Relaxed point defects in CaB2C6 (Cmcm)

Each is one defect in a periodic cell, named by the atoms that it adds and removes. Nearby atoms may have rearranged, and its site needn't be the most stable one. Unless it was free, the lattice is the bulk crystal's, which may come from another functional.

One Ca vacancy (B16C48Ca7, charge -2), loosely relaxed in r2SCAN:
71
Lattice="5.1623 0 -8.8872 5.1623 0 8.8872 5.1623 -8.9814 0" pbc="T T T"
B 9.031 -8.146 -6.673
C 7.746 -5.949 -6.67
C 9.04 -5.198 -6.66
B 6.435 -3.646 -6.663
C 7.741 -2.878 -6.667
C 5.164 -1.445 -6.66
C 10.324 -7.365 -6.585
C 6.457 -0.711 -6.636
Ca 7.747 -4.492 -4.449
Ca 5.168 -0.003 -4.441
C 6.46 -8.273 -2.267
C 12.923 -7.543 -2.251
C 5.166 -6.117 -2.252
C 10.328 -3.04 -2.274
C 9.03 -8.276 -2.229
C 11.629 -8.276 -2.227
C 7.734 -7.543 -2.249
C 10.329 -7.529 -2.225
C 7.746 -6.106 -2.234
C 10.329 -6.112 -2.23
B 6.438 -5.338 -2.238
B 9.051 -5.336 -2.228
B 11.606 -5.336 -2.23
C 3.886 -3.782 -2.227
C 6.449 -3.784 -2.227
C 9.045 -3.786 -2.24
C 5.167 -3.048 -2.216
C 7.749 -3.035 -2.23
C 2.579 -1.619 -2.226
C 5.167 -1.614 -2.205
C 7.755 -1.62 -2.225
B 3.857 -0.845 -2.215
B 6.476 -0.845 -2.216
B 9.035 -0.838 -2.23
Ca 7.747 -4.492 -0.007
Ca 5.166 0 -0.008
B 6.456 -8.146 2.215
B 9.016 -8.137 2.2
B 11.634 -8.138 2.199
C 7.736 -7.364 2.21
C 10.325 -7.368 2.189
C 12.912 -7.364 2.211
C 7.742 -5.949 2.217
C 10.325 -5.934 2.204
C 6.445 -5.199 2.226
C 9.042 -5.2 2.211
C 11.606 -5.2 2.212
B 3.885 -3.648 2.216
B 6.441 -3.648 2.216
B 9.053 -3.645 2.223
C 5.162 -2.873 2.216
C 7.746 -2.878 2.22
C 10.325 -2.865 2.238
C 5.162 -1.456 2.21
C 2.57 -1.441 2.233
C 7.757 -1.441 2.234
C 3.863 -0.706 2.213
C 6.461 -0.707 2.214
C 5.162 -5.945 2.26
C 9.031 -0.712 2.253
Ca 7.746 -4.492 4.435
Ca 5.162 0.001 4.425
C 9.036 -8.272 6.622
C 10.328 -7.537 6.646
B 9.056 -5.336 6.648
C 6.451 -3.785 6.647
C 5.167 -1.62 6.571
C 7.751 -6.106 6.653
C 7.745 -3.035 6.655
B 6.459 -0.838 6.656
Ca 7.744 -4.492 8.88

One B vacancy (B15C48Ca8, charge +1), loosely relaxed in r2SCAN:
71
Lattice="5.1623 0 -8.8872 5.1623 0 8.8872 5.1623 -8.9814 0" pbc="T T T"
B 9.172 -8.166 -6.715
C 7.727 -6.005 -6.7
C 9.022 -5.26 -6.705
B 6.384 -3.762 -6.671
C 7.69 -3 -6.648
C 5.109 -1.551 -6.623
C 6.401 -1.016 -6.273
Ca 10.459 -8.757 -4.435
Ca 7.771 -4.517 -4.429
C 6.489 -3.749 -2.254
C 5.207 -3.011 -2.256
C 2.63 -1.588 -2.257
C 5.211 -1.579 -2.26
B 3.905 -0.81 -2.269
C 6.509 -8.241 -2.233
C 9.074 -8.238 -2.224
C 11.672 -8.24 -2.175
C 7.791 -7.504 -2.23
C 10.372 -7.491 -2.191
C 12.954 -7.506 -2.177
C 5.208 -6.08 -2.227
C 7.788 -6.073 -2.227
C 10.37 -6.078 -2.207
B 6.478 -5.303 -2.246
B 9.093 -5.3 -2.215
B 11.643 -5.304 -2.231
C 9.087 -3.75 -2.222
C 3.925 -3.75 -2.244
C 7.789 -3.003 -2.226
C 10.37 -3.013 -2.215
C 7.792 -1.589 -2.181
B 6.517 -0.811 -2.211
B 9.066 -0.812 -2.139
Ca 5.445 -8.97 0.029
Ca 7.698 -4.489 -0.042
Ca 5.162 -0.026 -0.029
C 7.252 -7.354 2.145
C 5.506 -7.334 2.133
B 8.697 -8.176 2.174
B 11.57 -8.161 2.208
C 10.139 -7.427 2.185
C 12.95 -7.42 2.192
C 10.213 -6.002 2.18
C 5.193 -5.926 2.192
C 7.584 -5.943 2.209
C 8.938 -5.264 2.184
C 11.549 -5.297 2.191
C 6.389 -5.11 2.226
B 3.863 -3.702 2.204
B 8.966 -3.695 2.189
B 6.389 -3.589 2.217
C 10.277 -2.977 2.184
C 5.093 -2.853 2.221
C 7.706 -2.855 2.215
C 5.079 -1.437 2.232
C 7.717 -1.419 2.227
C 3.737 -0.745 2.248
C 6.405 -0.709 2.224
C 9.036 -0.733 2.241
C 2.52 -1.559 2.318
Ca 10.258 -8.94 4.481
Ca 7.745 -4.458 4.461
C 7.789 -3.003 6.649
B 6.517 -0.814 6.641
C 9.077 -8.242 6.742
C 10.371 -7.495 6.693
C 7.79 -6.073 6.663
B 9.095 -5.301 6.65
C 6.49 -3.75 6.654
C 5.211 -1.582 6.695
Ca 7.749 -4.505 8.839

One B vacancy (B15C48Ca8, charge -1), loosely relaxed in r2SCAN:
71
Lattice="5.1623 0 -8.8872 5.1623 0 8.8872 5.1623 -8.9814 0" pbc="T T T"
B 9.184 -8.173 -6.665
C 7.715 -6.018 -6.676
C 9.007 -5.243 -6.68
B 6.363 -3.776 -6.686
C 7.672 -3.013 -6.684
C 5.126 -1.604 -6.646
C 6.382 -0.914 -6.613
Ca 10.785 -8.823 -4.623
Ca 7.723 -4.528 -4.467
C 9.078 -8.25 -2.275
C 2.631 -1.596 -2.261
C 5.212 -1.591 -2.269
B 3.91 -0.817 -2.316
C 6.509 -8.252 -2.227
C 11.671 -8.252 -2.191
C 7.793 -7.515 -2.241
C 10.37 -7.508 -2.243
C 12.955 -7.515 -2.187
C 5.207 -6.089 -2.207
C 7.789 -6.082 -2.214
C 10.369 -6.089 -2.239
B 6.481 -5.313 -2.217
B 9.093 -5.309 -2.226
B 11.642 -5.313 -2.242
C 3.923 -3.76 -2.239
C 6.489 -3.759 -2.239
C 9.086 -3.76 -2.226
C 5.206 -3.022 -2.249
C 7.789 -3.011 -2.226
C 10.368 -3.021 -2.207
C 7.793 -1.596 -2.176
B 6.514 -0.821 -2.206
B 9.072 -0.817 -2.109
Ca 12.889 -4.539 -0.003
Ca 7.729 -4.424 0.003
Ca 5.111 -0.017 0.002
Ca 5.659 -8.875 0.213
B 8.667 -8.176 2.226
B 11.562 -8.16 2.227
C 10.124 -7.427 2.223
C 12.949 -7.427 2.222
C 5.511 -7.268 2.219
C 7.22 -7.294 2.216
C 10.207 -6.006 2.213
C 5.18 -5.884 2.209
C 7.569 -5.907 2.21
C 8.923 -5.252 2.209
C 11.535 -5.312 2.208
C 6.374 -5.066 2.209
B 3.841 -3.702 2.207
B 8.95 -3.709 2.213
B 6.372 -3.554 2.22
C 10.246 -3.012 2.211
C 5.071 -2.836 2.222
C 7.692 -2.84 2.225
C 2.466 -1.586 2.235
C 5.057 -1.426 2.229
C 7.717 -1.413 2.231
C 3.702 -0.733 2.233
C 6.395 -0.703 2.233
C 9.052 -0.739 2.236
Ca 7.727 -4.438 4.421
Ca 5.101 -0.006 4.459
C 7.789 -6.083 6.649
C 9.079 -8.25 6.745
C 10.37 -7.508 6.707
B 9.093 -5.31 6.653
C 6.489 -3.759 6.662
C 7.789 -3.011 6.655
C 5.211 -1.59 6.72
B 6.514 -0.821 6.662

One C vacancy (B16C47Ca8, charge +2), loosely relaxed in r2SCAN:
71
Lattice="5.1623 0 -8.8872 5.1623 0 8.8872 5.1623 -8.9814 0" pbc="T T T"
B 9.012 -8.148 -6.665
C 10.327 -7.393 -6.665
C 7.744 -5.934 -6.666
C 9.081 -5.205 -6.666
B 6.473 -3.651 -6.666
C 7.834 -2.881 -6.665
C 5.164 -1.476 -6.666
C 6.477 -0.739 -6.666
Ca 7.712 -4.507 -4.394
Ca 5.169 -0.027 -4.39
C 6.463 -8.269 -2.212
C 9.026 -8.269 -2.233
C 11.626 -8.27 -2.23
C 7.744 -7.534 -2.222
C 10.325 -7.521 -2.243
C 12.906 -7.533 -2.221
C 5.163 -6.109 -2.194
C 7.745 -6.102 -2.222
C 10.325 -6.109 -2.249
B 6.435 -5.332 -2.204
B 9.052 -5.332 -2.239
B 11.597 -5.332 -2.241
C 3.881 -3.779 -2.206
C 6.445 -3.779 -2.206
C 9.044 -3.779 -2.239
C 5.162 -3.043 -2.201
C 7.744 -3.033 -2.222
C 10.325 -3.042 -2.244
C 2.582 -1.619 -2.223
C 5.163 -1.611 -2.204
C 7.745 -1.619 -2.221
B 3.854 -0.842 -2.214
B 6.471 -0.842 -2.212
B 9.017 -0.842 -2.232
Ca 10.322 -8.907 -0.06
Ca 7.778 -4.508 -0.051
Ca 12.867 -4.506 -0.052
B 6.479 -8.148 2.221
B 9.03 -8.113 2.223
B 11.623 -8.113 2.22
C 7.74 -7.356 2.221
C 10.326 -7.354 2.221
C 12.912 -7.356 2.221
C 5.164 -5.978 2.222
C 7.745 -5.935 2.221
C 10.325 -5.915 2.22
C 6.408 -5.204 2.222
C 9.033 -5.191 2.22
C 11.618 -5.191 2.222
B 3.955 -3.668 2.22
B 6.37 -3.668 2.228
B 9.016 -3.651 2.22
C 7.654 -2.881 2.221
C 10.325 -2.883 2.222
C 2.586 -1.448 2.223
C 5.165 -1.367 2.219
C 7.745 -1.449 2.221
C 3.891 -0.722 2.221
C 6.438 -0.723 2.22
C 9.013 -0.741 2.223
Ca 10.326 -8.905 4.502
Ca 7.779 -4.505 4.493
C 6.445 -3.779 6.647
C 5.163 -1.61 6.647
C 9.026 -8.269 6.676
C 10.324 -7.521 6.687
C 7.744 -6.102 6.665
B 9.052 -5.332 6.683
C 7.743 -3.032 6.664
B 6.471 -0.842 6.656
Ca 5.162 -0.028 8.834

One C vacancy (B16C47Ca8, charge -2), loosely relaxed in r2SCAN:
71
Lattice="5.1623 0 -8.8872 5.1623 0 8.8872 5.1623 -8.9814 0" pbc="T T T"
B 9.044 -8.055 -6.668
C 10.324 -7.263 -6.667
C 7.745 -5.875 -6.667
C 9.046 -5.098 -6.666
B 6.424 -3.605 -6.666
C 7.691 -2.82 -6.664
C 5.163 -1.392 -6.666
C 6.398 -0.628 -6.665
Ca 7.693 -4.501 -4.476
Ca 10.322 -8.929 -4.434
C 6.46 -8.292 -2.266
B 9.022 -0.855 -2.252
C 9.031 -8.292 -2.178
C 11.621 -8.291 -2.177
C 7.744 -7.559 -2.224
C 10.324 -7.552 -2.159
C 12.906 -7.56 -2.223
C 5.163 -6.134 -2.227
C 7.745 -6.123 -2.226
C 10.326 -6.133 -2.22
B 6.438 -5.356 -2.213
B 9.05 -5.356 -2.239
B 11.601 -5.355 -2.236
C 3.88 -3.802 -2.207
C 6.448 -3.802 -2.206
C 9.042 -3.803 -2.243
C 5.163 -3.065 -2.211
C 7.744 -3.053 -2.224
C 10.324 -3.064 -2.233
C 2.582 -1.636 -2.221
C 5.164 -1.634 -2.21
C 7.744 -1.636 -2.221
B 3.861 -0.855 -2.188
B 6.465 -0.855 -2.188
Ca 5.166 -8.93 -0.01
Ca 7.8 -4.505 0.024
Ca 12.859 -4.497 0.03
Ca 5.154 -0.815 0.37
B 6.443 -8.052 2.22
B 8.989 -8.098 2.225
B 11.654 -8.103 2.229
C 10.323 -7.364 2.231
C 7.721 -7.285 2.217
C 12.926 -7.29 2.218
C 7.744 -5.873 2.218
C 10.326 -5.934 2.224
C 5.164 -5.823 2.219
C 9.056 -5.165 2.219
C 11.596 -5.164 2.221
C 6.444 -5.099 2.216
B 9.072 -3.607 2.214
B 3.878 -3.503 2.226
B 6.458 -3.513 2.215
C 5.172 -2.775 2.234
C 7.804 -2.826 2.208
C 10.328 -2.814 2.221
C 2.493 -1.363 2.222
C 7.833 -1.37 2.22
C 6.657 -0.657 2.234
C 3.667 -0.646 2.224
C 9.088 -0.629 2.219
Ca 5.154 -0.797 4.087
Ca 7.792 -4.492 4.411
C 9.031 -8.291 6.623
C 10.326 -7.552 6.601
C 6.447 -3.802 6.647
B 6.465 -0.855 6.633
C 7.745 -6.124 6.663
B 9.049 -5.355 6.674
C 7.743 -3.053 6.665
C 5.163 -1.633 6.656

One C vacancy (B16C47Ca8, charge +1, atomic moments summing to 0.5 μB), loosely relaxed in r2SCAN:
71
Lattice="5.1623 0 -8.8872 5.1623 0 8.8872 5.1623 -8.9814 0" pbc="T T T"
B 9.013 -8.151 -6.666
C 10.326 -7.394 -6.666
C 7.745 -5.93 -6.666
C 9.087 -5.198 -6.666
B 6.477 -3.648 -6.666
C 7.842 -2.876 -6.665
C 5.164 -1.471 -6.665
C 6.47 -0.727 -6.666
Ca 10.327 -8.975 -4.418
Ca 7.75 -4.504 -4.415
C 6.463 -8.269 -2.218
C 9.027 -8.269 -2.226
C 11.626 -8.27 -2.226
C 7.744 -7.533 -2.222
C 10.325 -7.523 -2.224
C 12.906 -7.532 -2.222
C 5.164 -6.109 -2.221
C 7.745 -6.101 -2.221
C 10.326 -6.109 -2.223
B 6.436 -5.332 -2.228
B 9.052 -5.331 -2.217
B 11.598 -5.331 -2.217
C 3.881 -3.779 -2.225
C 6.447 -3.779 -2.225
C 9.044 -3.779 -2.22
C 5.163 -3.043 -2.225
C 7.744 -3.032 -2.223
C 10.325 -3.043 -2.22
C 2.583 -1.617 -2.222
C 5.164 -1.611 -2.228
C 7.745 -1.617 -2.223
B 3.856 -0.84 -2.228
B 6.47 -0.841 -2.228
B 9.018 -0.84 -2.217
Ca 10.325 -8.97 -0.038
Ca 7.741 -4.503 -0.03
B 6.477 -8.151 2.22
B 9.027 -8.121 2.222
B 11.623 -8.12 2.22
C 7.738 -7.355 2.221
C 10.324 -7.358 2.221
C 12.913 -7.356 2.221
C 5.164 -5.976 2.221
C 7.743 -5.931 2.221
C 10.324 -5.919 2.221
C 6.401 -5.197 2.222
C 9.032 -5.19 2.221
C 11.617 -5.19 2.222
B 3.986 -3.649 2.221
B 6.341 -3.648 2.222
B 9.012 -3.648 2.22
C 7.647 -2.875 2.222
C 10.325 -2.881 2.222
C 2.589 -1.445 2.222
C 5.164 -1.4 2.222
C 7.739 -1.444 2.222
C 3.882 -0.733 2.222
C 6.445 -0.733 2.222
C 9.02 -0.727 2.223
Ca 10.326 -8.969 4.481
Ca 7.744 -4.503 4.473
C 9.026 -8.269 6.669
C 10.325 -7.523 6.668
C 7.745 -6.1 6.665
B 9.052 -5.331 6.66
C 6.446 -3.779 6.667
C 7.744 -3.031 6.665
C 5.164 -1.611 6.67
B 6.47 -0.84 6.672
Ca 10.322 -8.976 8.862
Ca 7.746 -4.503 8.858

One C vacancy (B16C47Ca8, charge -1, atomic moments summing to 0.7 μB), loosely relaxed in r2SCAN:
71
Lattice="5.1623 0 -8.8872 5.1623 0 8.8872 5.1623 -8.9814 0" pbc="T T T"
B 9.039 -8.058 -6.667
C 10.323 -7.269 -6.666
C 7.741 -5.872 -6.665
C 9.054 -5.094 -6.664
B 6.431 -3.6 -6.664
C 7.7 -2.816 -6.662
C 5.161 -1.397 -6.666
C 6.402 -0.627 -6.666
Ca 7.718 -4.495 -4.459
Ca 10.322 -8.918 -4.419
C 6.458 -8.314 -2.277
C 9.031 -8.314 -2.168
C 11.623 -8.315 -2.169
C 7.744 -7.58 -2.223
C 12.906 -7.579 -2.222
C 5.164 -6.154 -2.249
C 10.325 -6.154 -2.196
C 7.744 -6.147 -2.223
B 6.438 -5.376 -2.226
B 9.049 -5.376 -2.221
B 11.6 -5.376 -2.219
C 3.88 -3.823 -2.215
C 6.446 -3.823 -2.216
C 9.043 -3.823 -2.231
C 5.162 -3.087 -2.223
C 7.744 -3.076 -2.223
C 10.325 -3.086 -2.221
C 2.582 -1.658 -2.221
C 5.163 -1.655 -2.226
C 7.744 -1.66 -2.222
B 3.859 -0.878 -2.204
B 6.466 -0.879 -2.205
B 9.02 -0.88 -2.238
C 10.326 -7.572 -2.144
Ca 5.161 -8.918 -0.026
Ca 7.775 -4.497 0.012
Ca 12.883 -4.491 0.017
Ca 5.162 -0.554 0.206
B 6.446 -8.054 2.221
B 9.009 -8.083 2.22
B 11.635 -8.1 2.224
C 7.723 -7.286 2.22
C 10.326 -7.347 2.223
C 12.922 -7.293 2.222
C 7.75 -5.87 2.22
C 10.328 -5.919 2.222
C 5.165 -5.828 2.221
C 9.059 -5.157 2.22
C 11.597 -5.156 2.222
C 6.441 -5.1 2.219
B 9.071 -3.604 2.217
B 3.893 -3.488 2.225
B 6.452 -3.508 2.219
C 7.799 -2.826 2.215
C 10.33 -2.815 2.221
C 5.184 -2.729 2.225
C 2.494 -1.376 2.221
C 7.825 -1.387 2.22
C 3.653 -0.613 2.216
C 6.648 -0.647 2.227
C 9.077 -0.631 2.22
Ca 5.147 -0.552 4.239
Ca 7.771 -4.489 4.428
C 9.029 -8.315 6.612
C 10.323 -7.571 6.586
B 6.466 -0.878 6.648
C 7.744 -6.145 6.665
B 9.05 -5.376 6.662
C 6.447 -3.823 6.659
C 7.743 -3.074 6.666
C 5.164 -1.654 6.669

One interstitial Ca atom (B16C48Ca9, charge +2), loosely relaxed in r2SCAN:
73
Lattice="5.1623 0 -8.8872 5.1623 0 8.8872 5.1623 -8.9814 0" pbc="T T T"
C 6.453 -0.703 -6.781
B 6.442 -3.673 -6.68
C 7.746 -2.888 -6.711
C 5.146 -1.449 -6.74
B 9.014 -8.141 -6.582
C 10.323 -7.367 -6.592
C 7.74 -5.953 -6.555
C 9.041 -5.204 -6.546
Ca 5.239 -0.061 -4.465
Ca 7.724 -4.425 -4.402
C 6.469 -8.263 -2.265
C 9.036 -8.268 -2.263
C 11.633 -8.275 -2.269
C 7.757 -7.53 -2.252
C 10.333 -7.527 -2.255
C 12.913 -7.54 -2.318
C 5.174 -6.108 -2.281
C 7.756 -6.101 -2.217
C 10.337 -6.113 -2.203
B 6.45 -5.331 -2.209
B 9.062 -5.335 -2.191
B 11.611 -5.341 -2.186
C 3.895 -3.786 -2.2
C 6.457 -3.779 -2.18
C 9.052 -3.78 -2.168
C 5.176 -3.044 -2.202
C 7.752 -3.032 -2.182
C 10.325 -3.049 -2.168
C 2.593 -1.617 -2.166
C 5.173 -1.614 -2.23
C 7.757 -1.619 -2.229
B 3.869 -0.839 -2.231
B 6.48 -0.844 -2.242
B 9.027 -0.837 -2.244
Ca 10.354 -8.959 -0.035
Ca 4.87 -8.415 -0.031
Ca 13.204 -5.065 0.025
Ca 7.725 -4.516 0.029
Ca 1.297 -2.245 -0.004
B 6.467 -8.135 2.178
B 9.015 -8.14 2.185
B 11.627 -8.145 2.201
C 7.74 -7.363 2.196
C 10.321 -7.375 2.21
C 7.745 -5.949 2.247
C 10.319 -5.945 2.243
B 3.888 -3.657 2.237
B 6.436 -3.651 2.236
B 9.047 -3.654 2.223
C 5.159 -2.876 2.222
C 7.742 -2.88 2.223
C 10.322 -2.876 2.156
C 5.163 -1.463 2.175
C 2.59 -1.446 2.162
C 7.739 -1.449 2.195
C 3.864 -0.714 2.161
C 6.458 -0.715 2.174
C 9.02 -0.707 2.194
C 12.903 -7.367 2.275
C 5.164 -5.936 2.31
C 6.444 -5.201 2.261
C 9.04 -5.205 2.256
C 11.606 -5.213 2.258
Ca 5.188 -0.068 4.394
Ca 7.679 -4.434 4.457
C 9.036 -8.271 6.538
C 10.336 -7.522 6.548
C 7.755 -6.108 6.584
B 9.063 -5.333 6.574
C 7.769 -3.044 6.734
C 5.169 -1.606 6.705
B 6.473 -0.82 6.674
C 6.463 -3.792 6.774

One interstitial Ca atom (B16C48Ca9, charge +1, atomic moments summing to 0.4 μB), loosely relaxed in r2SCAN:
73
Lattice="5.1623 0 -8.8872 5.1623 0 8.8872 5.1623 -8.9814 0" pbc="T T T"
B 6.445 -3.681 -6.664
C 7.745 -2.894 -6.69
C 5.15 -1.452 -6.728
C 6.455 -0.708 -6.749
B 9.019 -8.147 -6.578
C 10.327 -7.375 -6.518
C 7.742 -5.956 -6.517
C 9.042 -5.21 -6.545
Ca 5.194 -0.098 -4.454
Ca 7.746 -4.392 -4.394
C 6.469 -8.256 -2.305
C 9.036 -8.267 -2.255
C 11.631 -8.27 -2.278
C 7.757 -7.527 -2.265
C 10.332 -7.52 -2.262
C 12.912 -7.534 -2.342
C 5.169 -6.105 -2.272
C 7.753 -6.097 -2.218
C 10.334 -6.106 -2.213
B 6.445 -5.327 -2.205
B 9.058 -5.328 -2.178
B 11.609 -5.334 -2.247
C 3.891 -3.783 -2.188
C 6.452 -3.774 -2.172
C 9.05 -3.775 -2.152
C 5.171 -3.04 -2.184
C 7.751 -3.029 -2.167
C 10.328 -3.039 -2.182
C 2.588 -1.615 -2.181
C 5.171 -1.608 -2.207
C 7.756 -1.615 -2.22
B 3.864 -0.837 -2.213
B 6.481 -0.841 -2.238
B 9.028 -0.828 -2.225
Ca 10.381 -8.954 -0.038
Ca 5.003 -8.248 -0.033
Ca 13.075 -5.236 0.027
Ca 7.699 -4.521 0.032
Ca 1.294 -2.243 -0.004
C 3.865 -0.717 2.146
B 6.468 -8.141 2.239
B 9.019 -8.146 2.172
B 11.632 -8.149 2.197
C 7.742 -7.37 2.206
C 10.326 -7.379 2.211
C 9.04 -5.206 2.247
B 3.886 -3.665 2.218
B 6.434 -3.654 2.231
B 9.051 -3.655 2.205
C 5.159 -2.879 2.213
C 7.743 -2.886 2.199
C 10.328 -2.878 2.173
C 2.588 -1.455 2.175
C 5.163 -1.465 2.16
C 7.744 -1.454 2.176
C 6.462 -0.721 2.165
C 9.024 -0.71 2.181
C 12.907 -7.37 2.265
C 7.746 -5.956 2.254
C 5.166 -5.941 2.335
C 10.319 -5.949 2.258
C 6.447 -5.206 2.27
C 11.607 -5.221 2.299
Ca 7.722 -4.396 4.445
Ca 5.168 -0.102 4.386
C 9.035 -8.265 6.538
C 10.335 -7.519 6.51
C 7.75 -6.1 6.51
B 9.058 -5.327 6.57
C 6.46 -3.786 6.741
C 7.765 -3.041 6.72
C 5.169 -1.6 6.685
B 6.47 -0.814 6.658

One interstitial B atom (B17C48Ca8, charge +1), loosely relaxed in r2SCAN:
73
Lattice="5.1623 0 -8.8872 5.1623 0 8.8872 5.1623 -8.9814 0" pbc="T T T"
B 9.018 -8.169 -6.672
C 7.735 -5.968 -6.698
B 6.436 -3.672 -6.696
C 5.165 -1.481 -6.692
C 6.465 -0.734 -6.693
C 10.324 -7.404 -6.622
C 9.051 -5.227 -6.581
C 7.733 -2.899 -6.644
Ca 7.671 -4.53 -4.415
Ca 5.171 -0.041 -4.433
C 9.029 -8.265 -2.256
C 11.627 -8.264 -2.253
C 10.326 -7.513 -2.254
C 5.166 -6.108 -2.279
B 6.433 -5.326 -2.263
C 3.883 -3.774 -2.294
C 6.446 -3.772 -2.29
C 5.162 -3.04 -2.297
C 7.746 -3.027 -2.265
C 10.326 -3.038 -2.252
C 2.584 -1.612 -2.255
C 5.166 -1.609 -2.278
C 7.745 -1.612 -2.251
B 3.857 -0.837 -2.261
B 6.472 -0.836 -2.258
C 6.465 -8.264 -2.242
C 7.746 -7.528 -2.245
C 12.908 -7.527 -2.242
C 7.742 -6.096 -2.239
C 10.326 -6.101 -2.237
B 9.049 -5.325 -2.234
B 11.602 -5.325 -2.231
C 9.044 -3.775 -2.25
B 9.019 -0.837 -2.247
Ca 10.321 -8.976 -0.078
Ca 7.636 -4.451 -0.059
Ca 2.694 -4.439 -0.06
B 5.172 -4.016 1.072
B 6.472 -8.167 2.211
B 9.022 -8.159 2.181
B 11.626 -8.159 2.178
C 7.743 -7.376 2.183
C 10.324 -7.386 2.17
C 12.905 -7.38 2.181
C 7.755 -5.964 2.191
C 10.328 -5.95 2.164
C 9.044 -5.22 2.174
C 11.61 -5.219 2.173
B 9.054 -3.672 2.191
C 7.756 -2.897 2.243
C 10.325 -2.893 2.18
C 2.58 -1.474 2.214
C 5.163 -1.461 2.218
C 7.747 -1.472 2.212
C 3.873 -0.734 2.198
C 6.45 -0.735 2.196
C 9.025 -0.738 2.197
C 5.161 -5.988 2.339
C 6.433 -5.231 2.309
B 3.864 -3.67 2.346
B 6.467 -3.674 2.348
C 5.165 -2.904 2.348
Ca 10.325 -8.955 4.458
Ca 7.818 -4.533 4.47
C 9.027 -8.265 6.648
C 10.326 -7.521 6.639
C 7.749 -6.094 6.65
B 9.059 -5.328 6.624
C 6.449 -3.775 6.636
C 7.744 -3.027 6.62
C 5.165 -1.606 6.634
B 6.473 -0.836 6.639
Ca 5.166 -0.015 8.832

One interstitial B atom (B17C48Ca8, charge -1), loosely relaxed in r2SCAN:
73
Lattice="5.1623 0 -8.8872 5.1623 0 8.8872 5.1623 -8.9814 0" pbc="T T T"
B 9.013 -8.162 -6.696
C 10.318 -7.39 -6.659
C 7.735 -5.97 -6.684
C 9.03 -5.219 -6.654
B 6.427 -3.674 -6.578
C 5.154 -1.477 -6.609
C 6.455 -0.733 -6.553
C 7.732 -2.903 -6.5
Ca 10.322 -8.976 -4.414
Ca 7.724 -4.581 -4.416
C 2.564 -1.604 -2.754
C 6.447 -8.255 -2.262
C 9.006 -8.256 -2.262
C 7.725 -7.526 -2.256
B 3.833 -0.829 -2.323
C 11.602 -8.277 -2.157
C 10.308 -7.526 -2.186
C 12.89 -7.538 -2.162
C 5.151 -6.113 -2.196
C 7.726 -6.096 -2.204
C 10.303 -6.113 -2.196
B 6.421 -5.333 -2.205
B 9.032 -5.333 -2.205
B 11.581 -5.331 -2.201
C 3.896 -3.803 -2.237
C 6.429 -3.783 -2.22
C 9.025 -3.783 -2.22
C 5.147 -3.061 -2.237
C 10.305 -3.06 -2.235
C 7.725 -3.034 -2.204
C 5.144 -1.613 -2.235
C 7.726 -1.622 -2.15
B 6.445 -0.845 -2.162
B 9.007 -0.847 -2.159
B 2.56 -1.666 -1.187
Ca 7.735 -4.517 0.011
Ca 2.57 -4.226 0.007
Ca 0.218 -0.158 0.008
Ca 4.923 -0.16 0.006
B 11.618 -8.164 2.192
C 10.313 -7.391 2.23
C 12.895 -7.385 2.184
C 5.152 -5.957 2.228
C 10.315 -5.958 2.227
C 6.436 -5.221 2.237
C 9.031 -5.219 2.239
C 11.598 -5.222 2.231
B 6.428 -3.671 2.21
B 9.041 -3.668 2.21
C 7.733 -2.895 2.186
C 7.736 -1.465 2.198
C 6.447 -0.733 2.218
C 9.02 -0.73 2.22
B 6.461 -8.161 2.286
B 9.008 -8.159 2.289
C 7.733 -7.381 2.29
C 7.736 -5.964 2.259
B 3.879 -3.672 2.311
C 5.153 -2.894 2.258
C 10.316 -2.893 2.259
C 5.152 -1.478 2.276
C 3.851 -0.731 2.335
C 2.573 -1.474 2.373
Ca 7.73 -4.32 4.479
Ca 5.147 -0.009 4.475
B 6.461 -0.83 6.572
C 9.013 -8.278 6.728
C 10.306 -7.526 6.697
C 7.725 -6.112 6.695
B 9.032 -5.336 6.686
C 6.401 -3.799 6.653
C 7.731 -3.001 6.694
C 5.148 -1.614 6.659

One interstitial B atom (B17C48Ca8, charge -3), loosely relaxed in r2SCAN:
73
Lattice="5.1623 0 -8.8872 5.1623 0 8.8872 5.1623 -8.9814 0" pbc="T T T"
B 9.019 -8.185 -6.687
C 10.328 -7.424 -6.691
C 7.753 -5.995 -6.696
C 9.042 -5.273 -6.654
B 6.443 -3.694 -6.704
C 5.162 -1.498 -6.688
C 6.455 -0.76 -6.674
C 7.731 -2.912 -6.641
Ca 10.334 -8.965 -4.506
Ca 7.89 -4.418 -4.541
C 3.879 -3.783 -2.365
C 6.448 -3.78 -2.364
C 5.161 -3.044 -2.39
C 5.166 -1.615 -2.382
C 5.165 -6.112 -2.334
C 7.744 -6.102 -2.252
B 6.441 -5.33 -2.338
C 7.745 -3.035 -2.277
C 2.584 -1.616 -2.258
C 7.744 -1.618 -2.258
B 3.861 -0.839 -2.306
B 6.468 -0.838 -2.305
C 6.463 -8.274 -2.246
C 9.029 -8.275 -2.241
C 11.624 -8.273 -2.24
C 7.745 -7.533 -2.245
C 10.325 -7.528 -2.209
C 12.906 -7.533 -2.245
C 10.326 -6.112 -2.174
B 9.046 -5.332 -2.179
B 11.605 -5.331 -2.18
C 9.041 -3.782 -2.201
C 10.326 -3.047 -2.18
B 9.02 -0.84 -2.215
Ca 2.864 -4.321 0.04
Ca 7.46 -4.325 0.037
Ca 5.169 -0.33 0.041
Ca 10.319 -0.019 0.016
B 5.161 -2.937 1.195
B 6.473 -8.187 2.198
B 9.02 -8.197 2.198
B 11.633 -8.196 2.198
C 7.739 -7.417 2.189
C 10.326 -7.427 2.189
C 12.915 -7.416 2.191
C 5.166 -5.992 2.223
C 7.739 -5.995 2.194
C 10.325 -5.991 2.173
C 6.451 -5.27 2.235
C 9.043 -5.248 2.174
C 11.608 -5.248 2.173
B 3.918 -3.673 2.226
B 6.407 -3.671 2.223
B 9.051 -3.693 2.181
C 7.759 -2.916 2.238
C 10.328 -2.915 2.17
C 5.166 -1.56 2.208
C 2.562 -1.484 2.248
C 7.767 -1.488 2.244
C 9.036 -0.757 2.216
C 3.837 -0.749 2.243
C 6.494 -0.748 2.24
C 5.163 -2.946 2.814
Ca 7.598 -4.409 4.349
Ca 5.164 -0.193 4.358
C 9.029 -8.273 6.64
C 10.325 -7.527 6.61
C 7.746 -6.102 6.632
B 9.048 -5.333 6.55
C 7.745 -3.033 6.613
C 6.452 -3.781 6.687
C 5.163 -1.617 6.704
B 6.467 -0.84 6.672
